Relaxed structures from a DFT study of an O vacancy in amorphous In-Ga-Zn oxide (In:Ga:Zn = 4:1:1)

They can include metastable forms and reference structures, such as a clean host or a free molecule. Learned potentials proposed many of the starting structures, and made any amorphous part.

A periodic cell (Ga12In48O101Zn12, charge +2), relaxed in r2SCAN:
173
Lattice="13.2307 0 0 0 13.2307 0 0 0 13.2307" pbc="T T T"
Ga 2.589 9.878 0.068
In 8.008 0.315 0.303
O 0.806 9.736 0.321
O 6.319 12.378 0.325
O 3.152 2.189 0.427
In 7.176 8.737 0.38
Ga 10.857 2.9 0.499
In 9.322 5.989 0.625
Ga 12.824 8.331 0.699
In 12.89 11.352 0.918
In 4.494 5.97 1.048
O 11.517 9.69 1.027
O 8.705 10.018 1.066
O 1.038 12.963 1.21
In 1.735 3.471 1.329
O 11.104 6.994 1.288
In 7.218 3.614 1.374
O 11.394 12.837 1.354
Zn 5.058 11.463 1.499
O 3.786 12.995 1.558
O 0.022 4.82 1.671
O 3.383 10.331 1.673
O 8.248 7.444 1.906
In 12.75 1.08 2.1
O 6.131 9.81 2.083
O 3.081 4.786 2.18
In 10.067 8.718 2.227
O 6.556 1.878 2.304
O 11.026 2.446 2.269
O 8.782 4.612 2.314
O 3.56 7.325 2.288
O 0.405 7.614 2.273
Ga 4.921 0.934 2.377
O 5.936 5.066 2.431
O 8.473 12.903 2.372
Zn 2.262 11.779 2.531
Zn 1.891 6.361 2.726
In 7.701 10.937 2.832
O 0.932 2.35 2.961
In 4.476 8.94 3.042
In 12.156 6.173 3.064
O 0.401 10.833 3.05
In 10.413 12.339 3.115
O 3.958 2.163 3.338
O 5.811 12.769 3.334
In 7.454 6.429 3.517
O 9.689 10.422 3.613
In 4.473 4.132 3.728
In 10.096 3.597 3.766
O 11.412 8.165 3.813
In 0.103 8.986 3.917
O 12.107 0.08 3.971
In 7.563 0.855 3.965
O 1.985 12.677 4.222
O 0.756 5.517 4.277
In 2.42 1.379 4.434
O 10.712 5.445 4.381
O 5.898 7.842 4.445
O 3.852 10.311 4.414
Zn 0.253 3.594 4.532
O 8.481 2.594 4.654
O 8.716 7.877 4.913
O 7.011 10.888 4.939
In 0.206 11.918 4.941
O 9.469 13.101 4.941
O 1.599 8.036 5.004
In 5.089 11.924 5.118
O 7.659 5.399 5.248
O 3.632 5.483 5.153
O 11.688 2.893 5.268
O 5.674 3.308 5.357
In 10.459 9.208 5.432
O 1.636 2.793 5.623
O 12.332 10.19 5.613
In 11.188 0.863 5.745
Ga 1.897 6.243 5.664
Zn 4.896 6.961 5.807
In 7.225 8.997 5.827
O 6.752 0.241 5.925
O 3.891 0.368 5.913
Ga 7.553 3.677 5.859
In 2.814 9.501 6.034
In 9.492 6.204 6.119
In 8.337 12.102 6.383
O 1.477 10.995 6.614
Zn 4.649 4.523 6.699
O 8.997 10.125 6.71
In 5.351 1.639 6.772
O 10.88 7.607 6.775
O 3.332 7.696 6.85
O 12.576 12.868 6.757
O 4.363 10.971 6.911
O 9.391 4.263 6.967
O 1.465 5.247 7.177
In 2.777 12.451 7.348
In 11.268 3.419 7.362
O 10.292 1.522 7.524
O 5.401 6.062 7.487
Zn 12.817 10.879 7.531
O 7.024 3.324 7.632
In 1.846 3.033 7.654
O 3.996 3.086 7.724
O 6.361 8.873 7.745
O 12.993 2.54 8.207
O 8.289 6.325 8.178
O 2.014 0.953 8.276
O 11.889 5.2 8.402
O 8.898 12.312 8.431
Ga 8.195 4.501 8.582
In 11.715 7.716 8.61
Zn 9.472 10.318 8.643
In 13.065 0.52 8.713
In 4.189 7.196 8.695
O 11.482 9.858 8.693
O 5.442 1.077 8.828
Ga 0.523 5.38 8.769
In 5.156 10.522 8.752
Ga 7.344 7.72 8.869
Ga 9.765 0.671 9.066
Zn 5.574 3.118 9.182
O 0.288 11.806 9.221
O 0.383 7.122 9.309
O 3.448 12.017 9.329
Zn 6.994 0.073 9.5
O 1.527 4.038 9.639
O 8.596 8.867 9.618
O 4.008 9.072 9.663
In 3.443 0.925 9.895
O 9.551 3.989 9.865
O 6.307 11.621 10.029
O 11.321 0.596 10.072
O 8.345 1.292 10.078
Ga 10.99 5.079 10.095
O 6.93 4.192 10.175
O 6.064 7.156 10.165
O 10.702 6.892 10.285
Zn 2.077 11.104 10.294
O 3.127 6.52 10.401
O 4.113 2.927 10.543
O 0.932 9.656 10.603
In 12.314 10.581 10.582
O 12.397 4.432 11.038
Ga 9.585 8.184 11.037
In 2.998 4.595 11.13
In 1.444 7.765 11.062
O 1.598 1.086 11.166
In 0.393 2.76 11.243
In 8.353 2.97 11.387
In 4.745 8.303 11.502
O 10.627 9.613 11.47
In 6.562 5.717 11.646
O 4.375 0.454 11.749
In 5.276 11.767 11.847
In 11.095 0.302 12.201
O 3.03 11.36 12.2
O 12.34 11.883 12.165
O 8.519 7.429 12.335
O 5.832 9.81 12.354
In 4.839 2.422 12.47
O 1.431 4.204 12.529
O 4.722 4.692 12.549
O 13.214 7.238 12.486
O 2.959 8.254 12.524
O 9.355 12.405 12.456
O 6.866 2.166 12.844
O 9.53 1.901 12.882
O 7.889 4.668 12.86
In 2.531 0.221 13.009
O 12.36 1.979 12.985
In 12.705 5.322 12.963
Zn 10.004 10.667 12.954
O 10.717 4.595 13.116
O 5.782 7.142 13.085

A periodic cell (Ga12In48O101Zn12, charge +2), relaxed in HSE06:
173
Lattice="13.2307 0 0 0 13.2307 0 0 0 13.2307" pbc="T T T"
Ga 2.62 9.894 0.065
In 8.001 0.323 0.318
O 0.841 9.759 0.337
O 6.315 12.403 0.317
O 3.173 2.194 0.434
In 7.207 8.722 0.389
Ga 10.843 2.893 0.497
In 9.323 5.967 0.635
Ga 12.882 8.345 0.706
In 12.89 11.349 0.915
O 11.554 9.664 1.025
In 4.522 5.973 1.052
O 8.733 9.993 1.076
O 1.033 12.958 1.191
In 1.759 3.477 1.324
O 11.091 6.969 1.314
In 7.219 3.608 1.365
O 11.407 12.814 1.39
Zn 5.085 11.492 1.528
O 0.093 4.873 1.65
O 3.785 13.014 1.564
O 3.411 10.346 1.672
O 8.253 7.422 1.934
In 12.75 1.059 2.118
O 6.155 9.809 2.101
O 8.834 4.518 2.241
O 3.105 4.79 2.167
In 10.099 8.703 2.212
O 6.553 1.876 2.3
O 11.069 2.45 2.262
O 3.584 7.328 2.283
O 0.408 7.628 2.292
Ga 4.909 0.955 2.39
O 5.95 5.069 2.438
O 8.46 12.881 2.389
Zn 2.256 11.786 2.529
Zn 1.88 6.345 2.666
In 7.738 10.899 2.845
O 0.934 2.348 2.929
In 4.479 8.954 3.032
In 12.153 6.172 3.052
O 0.414 10.811 3.073
In 10.407 12.334 3.129
O 5.785 12.787 3.348
O 3.955 2.188 3.354
In 7.409 6.505 3.557
O 9.71 10.411 3.607
In 10.083 3.582 3.745
In 4.477 4.155 3.729
O 11.416 8.161 3.821
In 0.102 8.975 3.943
O 12.099 0.066 3.983
In 7.551 0.848 3.958
O 1.95 12.708 4.206
O 0.734 5.495 4.253
In 2.421 1.389 4.429
O 10.727 5.416 4.36
O 3.867 10.299 4.427
Zn 0.232 3.566 4.521
O 5.893 7.856 4.476
O 8.472 2.584 4.642
O 8.703 7.883 4.948
O 7.02 10.892 4.943
In 0.202 11.912 4.939
O 9.471 13.1 4.944
O 3.612 5.501 5.148
O 1.575 8.022 5.06
In 5.097 11.922 5.122
O 7.714 5.375 5.194
O 11.669 2.873 5.264
O 5.663 3.327 5.357
In 10.465 9.196 5.437
O 1.614 2.773 5.622
Ga 1.847 6.204 5.625
O 12.334 10.181 5.615
In 11.184 0.854 5.747
Ga 7.545 3.675 5.841
Zn 4.853 6.993 5.837
O 6.75 0.249 5.916
O 3.889 0.367 5.903
In 7.234 9.018 5.854
In 2.803 9.521 6.033
In 9.51 6.187 6.097
In 8.338 12.113 6.376
O 1.488 11.019 6.606
Zn 4.619 4.532 6.699
O 9.015 10.145 6.696
In 5.335 1.643 6.755
O 10.875 7.593 6.778
O 12.561 12.857 6.75
O 3.384 7.797 6.901
O 4.377 11.001 6.915
O 9.408 4.272 6.975
O 1.457 5.246 7.164
In 2.787 12.464 7.346
In 11.267 3.407 7.35
O 10.296 1.515 7.522
O 5.355 6.064 7.507
Zn 12.813 10.877 7.53
In 1.829 3.015 7.649
O 7.029 3.338 7.614
O 3.977 3.077 7.701
O 6.391 8.893 7.761
O 12.984 2.512 8.175
O 8.263 6.32 8.166
O 2.008 0.947 8.284
O 11.895 5.168 8.407
O 8.871 12.32 8.418
Ga 8.197 4.504 8.575
In 11.708 7.711 8.608
Zn 9.465 10.303 8.636
In 13.044 0.509 8.691
In 4.181 7.208 8.723
O 11.484 9.843 8.696
In 5.145 10.523 8.748
O 5.428 1.082 8.804
Ga 0.522 5.381 8.758
Ga 7.343 7.713 8.881
Ga 9.747 0.67 9.058
Zn 5.565 3.11 9.165
O 0.261 11.81 9.229
O 0.363 7.116 9.312
O 3.428 12.022 9.32
Zn 6.979 0.079 9.485
O 1.508 4.027 9.623
O 8.602 8.849 9.628
O 4.049 9.074 9.694
In 3.433 0.923 9.9
O 9.533 4.008 9.883
O 6.27 11.634 10.027
O 11.304 0.577 10.057
O 8.339 1.292 10.079
Ga 10.995 5.069 10.093
O 6.916 4.174 10.173
O 6.067 7.149 10.187
O 10.704 6.886 10.273
Zn 2.069 11.116 10.306
O 3.08 6.502 10.377
O 4.101 2.93 10.538
O 0.926 9.661 10.609
In 12.311 10.576 10.581
O 12.395 4.422 11.047
Ga 9.6 8.177 11.046
In 2.974 4.587 11.11
In 1.451 7.775 11.052
O 1.609 1.1 11.19
In 0.386 2.752 11.261
In 8.336 2.97 11.384
In 4.791 8.332 11.523
O 10.624 9.622 11.455
In 6.515 5.678 11.64
O 4.375 0.46 11.74
In 5.285 11.773 11.855
In 11.084 0.302 12.177
O 3.053 11.375 12.203
O 12.286 11.858 12.177
O 8.572 7.456 12.382
O 5.87 9.822 12.38
In 4.829 2.427 12.452
O 1.435 4.179 12.519
O 4.695 4.706 12.539
O 0.027 7.234 12.508
O 2.983 8.286 12.49
O 9.356 12.428 12.489
O 6.843 2.185 12.845
O 7.87 4.682 12.848
O 9.495 1.915 12.896
O 12.318 1.959 12.94
Zn 10.009 10.674 12.943
In 2.547 0.233 13.02
In 12.714 5.323 12.957
O 10.743 4.596 13.131
O 5.8 7.138 13.084

A periodic cell (Ga12In48O101Zn12, charge +2), relaxed in r2SCAN:
173
Lattice="13.2307 0 0 0 13.2307 0 0 0 13.2307" pbc="T T T"
Ga 2.612 9.913 0.14
In 8.033 0.286 0.306
O 6.342 12.356 0.342
Ga 10.944 2.881 0.432
In 7.223 8.753 0.37
O 0.829 9.763 0.382
In 9.419 5.969 0.625
O 3.494 2.127 0.676
Ga 12.857 8.348 0.748
In 12.904 11.368 0.997
In 4.585 5.945 1.07
O 11.547 9.701 1.077
O 8.741 10.019 1.067
O 1.014 13.018 1.201
In 7.228 3.619 1.33
O 11.159 7.013 1.322
In 1.873 3.408 1.364
O 11.39 12.867 1.409
O 3.668 12.935 1.532
O 0.341 5.036 1.637
Zn 5.101 11.603 1.639
O 3.409 10.368 1.733
O 8.32 7.431 1.873
O 6.156 9.847 2.048
In 12.799 1.059 2.207
Ga 4.528 1.156 2.233
O 11.141 2.512 2.222
O 3.21 4.748 2.182
O 6.21 2.068 2.261
O 8.8 4.584 2.295
O 3.585 7.292 2.301
In 10.093 8.731 2.26
Zn 1.861 6.292 2.417
O 0.449 7.676 2.355
O 6.009 5.092 2.465
O 8.363 13.004 2.451
Zn 2.271 11.866 2.607
In 7.737 10.95 2.819
O 0.876 2.459 2.94
In 4.485 8.969 2.965
In 12.162 6.208 3.087
O 0.485 10.851 3.111
In 10.353 12.434 3.165
O 5.567 12.906 3.323
O 3.687 2.206 3.488
In 7.561 6.38 3.486
O 9.703 10.444 3.607
In 10.101 3.553 3.744
In 4.622 4.022 3.751
O 11.461 8.186 3.843
In 7.187 1.039 3.928
O 12.13 0.078 4.013
In 0.169 9.01 4.005
O 0.588 5.374 4.289
O 10.648 5.452 4.311
O 5.971 7.817 4.349
O 1.962 12.829 4.262
Zn 0.095 3.454 4.518
O 3.875 10.205 4.476
O 8.535 2.51 4.614
O 8.737 7.841 4.887
O 6.984 10.854 4.888
In 2.502 1.442 4.953
In 0.259 11.947 4.988
O 9.577 13.031 5.033
O 5.926 2.926 5.082
O 3.569 5.412 5.098
In 5.07 11.886 5.117
O 1.594 7.977 5.207
O 11.527 2.898 5.345
O 7.612 5.365 5.257
Zn 4.737 6.907 5.382
In 10.474 9.212 5.434
Ga 1.718 6.145 5.503
O 12.37 10.175 5.628
In 11.222 0.835 5.797
Ga 7.583 3.614 5.816
In 7.224 8.959 5.799
O 6.716 0.19 5.918
O 0.871 2.288 5.856
O 3.922 0.204 6.063
In 9.499 6.175 6.095
In 2.948 9.393 6.158
In 8.312 12.077 6.322
O 1.539 10.875 6.643
In 5.345 1.686 6.732
O 3.485 2.786 6.721
O 8.974 10.074 6.673
O 10.889 7.583 6.768
O 12.587 12.794 6.821
Zn 3.694 4.665 6.944
O 3.771 7.616 6.873
O 9.406 4.245 6.975
O 4.42 10.867 6.969
O 1.6 5.205 7.108
In 11.228 3.349 7.503
Zn 12.882 10.796 7.538
In 2.796 12.317 7.465
O 10.367 1.452 7.62
O 7.012 3.342 7.592
In 1.585 2.798 7.724
O 6.422 8.793 7.756
O 8.221 6.3 8.116
O 12.019 5.147 8.346
O 1.963 0.82 8.375
O 8.904 12.228 8.36
O 4.665 5.103 8.463
Ga 8.25 4.475 8.559
In 11.795 7.725 8.567
Zn 9.522 10.325 8.588
Ga 0.639 5.405 8.732
O 11.523 9.841 8.705
In 12.977 0.353 8.789
O 5.343 1.298 8.789
O 12.891 2.441 8.763
In 4.354 7.104 8.801
In 5.258 10.468 8.799
Ga 7.465 7.752 8.905
Ga 9.719 0.521 9.079
Zn 5.572 3.46 9.133
O 0.478 7.141 9.255
O 0.38 11.699 9.251
O 3.525 11.979 9.41
Zn 6.83 0.246 9.496
O 1.652 4.048 9.539
O 8.698 8.887 9.633
O 4.069 9.027 9.675
O 9.705 3.945 9.797
In 3.473 0.913 9.927
O 8.331 1.276 10.041
O 6.317 11.731 10.008
O 11.239 0.237 10.08
Ga 11.105 5.088 10.067
O 7.102 4.223 10.193
O 10.746 6.884 10.204
O 6.154 7.17 10.168
Zn 2.142 11.053 10.355
O 4.172 2.931 10.518
O 3.161 6.576 10.551
In 12.351 10.564 10.619
O 0.966 9.632 10.666
O 12.576 4.573 10.986
Ga 9.671 8.162 11.042
In 0.396 2.746 11.078
In 3.097 4.601 11.09
In 1.485 7.761 11.121
O 1.708 1.119 11.239
In 8.447 2.946 11.357
O 10.722 9.548 11.537
In 4.747 8.28 11.552
In 6.714 5.762 11.663
O 4.443 0.457 11.761
In 5.319 11.744 11.871
In 11.126 0.261 12.224
O 5.952 9.782 12.24
O 3.074 11.353 12.225
O 12.365 11.84 12.228
O 8.566 7.373 12.293
In 4.955 2.424 12.427
O 1.565 4.043 12.506
O 4.862 4.671 12.546
O 0.032 7.251 12.536
O 9.387 12.371 12.504
O 2.994 8.293 12.614
O 12.368 1.993 12.775
O 6.972 2.137 12.829
O 9.594 1.887 12.858
O 8.004 4.645 12.854
In 12.875 5.286 12.945
In 2.55 0.199 12.997
Zn 10.083 10.649 12.984
O 10.872 4.613 13.131
O 5.842 7.146 13.101

A periodic cell (Ga12In48O101Zn12, charge +2), relaxed in HSE06:
173
Lattice="13.2307 0 0 0 13.2307 0 0 0 13.2307" pbc="T T T"
Ga 2.641 9.931 0.141
In 8.018 0.288 0.312
O 6.326 12.379 0.333
Ga 10.926 2.861 0.431
In 7.244 8.742 0.37
O 0.86 9.786 0.39
In 9.408 5.953 0.642
O 3.501 2.15 0.679
Ga 12.904 8.364 0.749
In 12.904 11.37 0.985
In 4.609 5.943 1.071
O 11.58 9.682 1.076
O 8.765 9.993 1.062
O 1.004 13.016 1.183
In 7.223 3.616 1.339
O 11.145 6.992 1.34
In 1.875 3.435 1.36
O 11.399 12.844 1.435
O 3.662 12.967 1.545
O 0.359 5.066 1.619
O 3.437 10.386 1.733
Zn 5.111 11.636 1.66
O 8.322 7.423 1.892
O 6.18 9.849 2.057
In 12.789 1.042 2.216
Ga 4.52 1.185 2.244
O 11.119 2.483 2.218
O 3.216 4.766 2.175
In 10.12 8.718 2.242
O 6.219 2.061 2.271
O 8.796 4.561 2.287
O 3.616 7.317 2.261
Zn 1.879 6.322 2.389
O 0.454 7.69 2.36
O 6.004 5.087 2.475
O 8.353 12.974 2.455
Zn 2.261 11.89 2.603
In 7.769 10.914 2.821
O 0.843 2.475 2.885
In 4.505 8.981 2.956
In 12.171 6.21 3.08
O 0.495 10.848 3.123
In 10.354 12.423 3.169
O 5.55 12.918 3.342
O 3.675 2.23 3.502
In 7.548 6.396 3.498
O 9.722 10.433 3.591
In 10.09 3.539 3.734
In 4.604 4.045 3.759
O 11.473 8.185 3.841
In 7.192 1.017 3.917
O 12.127 0.062 4.019
In 0.172 9.013 4.006
O 0.582 5.385 4.288
O 10.676 5.42 4.297
O 1.946 12.847 4.27
O 5.982 7.811 4.371
Zn 0.102 3.452 4.501
O 3.919 10.187 4.491
O 8.508 2.511 4.597
O 8.748 7.835 4.909
O 7.004 10.854 4.891
In 2.526 1.434 4.973
In 0.259 11.943 4.987
O 9.583 13.028 5.027
O 5.891 2.963 5.105
O 3.573 5.438 5.101
In 5.09 11.881 5.125
O 7.661 5.351 5.234
O 1.608 7.991 5.197
O 11.528 2.872 5.34
Zn 4.738 6.934 5.429
In 10.492 9.19 5.434
Ga 1.712 6.159 5.49
O 12.38 10.168 5.624
In 11.221 0.822 5.793
O 0.912 2.319 5.843
Ga 7.562 3.613 5.804
In 7.252 8.965 5.802
O 6.725 0.194 5.907
O 3.933 0.197 6.064
In 9.525 6.155 6.077
In 2.953 9.408 6.155
In 8.323 12.078 6.31
O 9.006 10.085 6.65
O 1.557 10.886 6.649
In 5.344 1.685 6.728
O 3.482 2.774 6.763
O 10.9 7.563 6.767
O 12.587 12.793 6.814
Zn 3.656 4.658 6.942
O 3.782 7.662 6.909
O 9.437 4.258 6.99
O 4.427 10.882 6.976
O 1.604 5.239 7.101
In 11.238 3.335 7.478
Zn 12.886 10.792 7.538
In 2.811 12.321 7.47
O 10.378 1.443 7.614
O 7.031 3.345 7.585
In 1.577 2.768 7.736
O 6.462 8.826 7.752
O 8.202 6.293 8.112
O 8.893 12.228 8.341
O 1.96 0.804 8.383
O 4.672 5.121 8.43
O 12.028 5.108 8.352
Ga 8.258 4.476 8.556
In 11.781 7.718 8.57
Zn 9.513 10.309 8.577
O 12.891 2.414 8.747
Ga 0.641 5.408 8.716
O 11.526 9.824 8.702
In 12.951 0.342 8.779
O 5.329 1.308 8.779
In 4.322 7.088 8.829
In 5.258 10.455 8.79
Ga 7.455 7.74 8.903
Ga 9.701 0.522 9.064
Zn 5.563 3.48 9.123
O 0.45 7.132 9.259
O 0.345 11.703 9.267
O 3.508 11.983 9.409
Zn 6.808 0.252 9.495
O 1.631 4.041 9.526
O 8.699 8.863 9.63
O 4.104 9.013 9.686
O 9.682 3.956 9.82
In 3.467 0.915 9.932
O 8.321 1.271 10.039
O 6.28 11.733 10.005
O 11.217 0.238 10.066
Ga 11.107 5.069 10.057
O 7.09 4.218 10.201
O 10.745 6.867 10.195
O 6.146 7.159 10.176
Zn 2.125 11.073 10.37
O 4.159 2.94 10.522
O 3.109 6.549 10.536
In 12.342 10.543 10.617
O 0.96 9.634 10.667
O 12.548 4.544 11.014
Ga 9.671 8.142 11.04
In 0.385 2.739 11.097
In 3.065 4.587 11.095
In 1.486 7.771 11.116
O 1.715 1.135 11.257
In 8.424 2.942 11.357
O 10.713 9.537 11.52
In 4.785 8.304 11.559
In 6.69 5.742 11.664
O 4.441 0.469 11.756
In 5.319 11.75 11.873
In 11.098 0.258 12.195
O 3.086 11.377 12.232
O 12.285 11.803 12.235
O 8.585 7.372 12.313
O 5.974 9.795 12.261
In 4.944 2.434 12.42
O 1.55 4.031 12.506
O 4.839 4.683 12.543
O 9.374 12.385 12.526
O 0.063 7.25 12.552
O 3.013 8.333 12.57
O 12.323 1.967 12.74
O 6.95 2.146 12.838
O 9.562 1.891 12.857
O 7.98 4.65 12.864
In 12.853 5.296 12.949
In 2.563 0.218 13.008
Zn 10.095 10.653 12.966
O 5.852 7.146 13.095
O 10.874 4.604 13.176

A periodic cell (Ga12In48O101Zn12, charge +2), relaxed in r2SCAN:
173
Lattice="13.2307 0 0 0 13.2307 0 0 0 13.2307" pbc="T T T"
Ga 2.598 9.956 0.087
In 7.987 0.257 0.282
O 0.816 9.671 0.302
O 6.109 12.56 0.252
O 11.015 4.607 0.413
In 7.315 8.716 0.366
Ga 10.945 2.821 0.523
In 9.44 5.99 0.619
O 3.585 1.612 0.73
In 4.569 5.907 0.932
Ga 12.757 8.3 0.859
In 12.972 11.338 0.965
O 11.538 9.748 1.111
O 8.729 10.074 1.118
In 7.138 3.704 1.17
O 1.228 12.902 1.252
O 11.176 7.085 1.4
O 11.44 12.785 1.387
In 1.987 3.353 1.518
Zn 5.184 11.483 1.493
O 3.45 10.563 1.6
O 0.41 5.052 1.94
O 8.377 7.456 1.915
O 6.164 9.833 2.04
In 12.81 1.041 2.096
O 3.56 7.388 2.091
Ga 4.716 1.201 2.195
O 8.711 4.574 2.247
O 3.256 4.792 2.194
O 6.413 1.988 2.261
O 10.997 2.309 2.303
In 10.076 8.746 2.293
Zn 1.904 6.384 2.415
O 0.428 7.719 2.44
O 8.264 12.957 2.442
O 6.014 5.202 2.515
Zn 2.279 11.493 2.848
In 4.493 8.96 2.936
In 7.749 10.878 2.877
O 0.915 2.347 3
O 4.966 12.783 2.989
O 0.404 10.813 3.107
In 10.321 12.494 3.116
In 12.107 6.237 3.184
O 3.762 2.286 3.337
In 7.585 6.337 3.45
O 9.707 10.504 3.646
In 10.111 3.613 3.681
In 4.784 4.045 3.756
O 11.373 8.209 3.908
O 12.072 0.13 3.993
In 7.4 1.162 3.972
In 0.06 9.023 4.075
O 10.414 5.548 4.251
O 5.836 7.932 4.338
O 3.645 10.297 4.293
O 1.895 12.702 4.268
In 2.381 1.39 4.531
O 8.666 2.596 4.741
Zn 0.123 3.601 4.666
O 0.165 5.55 4.749
O 6.838 10.867 4.826
O 8.584 7.91 4.864
In 0.108 11.965 4.984
In 4.949 11.957 4.974
O 9.443 13.129 4.961
O 6.024 2.801 5.051
O 3.91 5.179 5.209
O 1.511 8.036 5.212
O 11.577 2.959 5.345
O 7.485 5.397 5.279
Zn 4.649 6.845 5.254
In 10.327 9.267 5.434
O 12.246 10.213 5.647
O 6.614 0.153 5.706
O 1.312 2.571 5.731
In 11.117 0.922 5.772
In 7.06 8.971 5.806
O 3.833 0.348 5.902
Ga 7.588 3.655 5.863
In 9.334 6.218 6.09
Ga 0.92 6.511 6.127
In 2.873 9.426 6.075
In 8.215 12.113 6.275
O 1.478 10.919 6.591
In 5.315 1.679 6.719
O 8.804 10.133 6.672
O 3.823 7.722 6.772
O 10.613 7.668 6.768
O 4.401 10.9 6.829
O 12.489 12.851 6.781
O 9.37 4.3 7.004
Zn 3.64 4.804 7.037
O 1.648 5.103 7.193
In 2.762 12.386 7.315
In 11.211 3.433 7.488
Zn 12.845 10.818 7.52
O 10.219 1.54 7.562
O 3.84 2.947 7.588
O 6.943 3.414 7.602
In 1.64 2.847 7.72
O 0.346 7.248 7.77
O 6.374 8.736 7.831
O 8.158 6.32 8.114
O 1.952 0.819 8.295
O 12.845 2.419 8.345
O 8.799 12.306 8.328
In 11.714 7.809 8.432
O 12.093 5.152 8.527
Ga 8.205 4.506 8.605
In 4.677 7.349 8.612
Zn 9.476 10.409 8.56
In 12.997 0.415 8.739
O 5.406 0.989 8.698
O 11.45 9.93 8.665
O 4.348 5.342 8.796
Ga 0.728 5.572 8.79
In 5.112 10.527 8.75
Ga 9.731 0.576 9.036
Zn 5.423 3.49 9.007
Ga 7.58 7.793 8.992
O 0.367 11.743 9.193
O 3.458 11.911 9.273
Zn 6.948 0.101 9.445
O 1.5 3.834 9.627
O 8.842 8.91 9.644
In 3.508 0.98 9.766
O 9.676 4.057 9.824
O 4.094 8.987 9.753
O 11.252 0.236 10.042
O 8.356 1.249 10.047
O 6.334 11.596 9.991
O 6.994 4.143 10.146
O 1.725 6.368 10.129
Ga 11.159 5.106 10.152
O 10.966 6.973 10.237
O 6.299 7.194 10.212
Zn 2.065 10.961 10.178
O 0.832 9.526 10.408
O 4.2 2.95 10.572
In 3.117 4.806 10.592
In 12.329 10.694 10.566
O 1.629 1.072 11.1
Ga 9.85 8.235 11.075
In 0.51 2.79 11.292
In 8.468 2.946 11.317
O 12.361 4.356 11.292
In 1.372 7.889 11.415
O 4.324 0.374 11.611
In 4.862 8.147 11.617
O 10.798 9.7 11.553
In 6.449 5.53 11.666
O 4.261 6.013 11.791
In 5.25 11.689 11.77
O 2.969 11.344 12.109
In 11.153 0.264 12.22
O 12.574 11.974 12.189
In 4.998 2.23 12.393
O 8.853 7.576 12.437
O 5.867 9.784 12.386
O 3.031 8.374 12.549
O 9.405 12.367 12.555
O 9.738 1.892 12.729
O 7.071 2.006 12.748
O 8.158 4.684 12.68
O 13.182 7.16 12.695
In 2.383 0.103 12.781
O 1.557 3.941 12.757
O 12.486 1.886 13.098
Zn 10.089 10.649 13.061
O 5.428 4.131 13.22
In 12.976 5.178 13.177
O 6.076 7.079 13.207
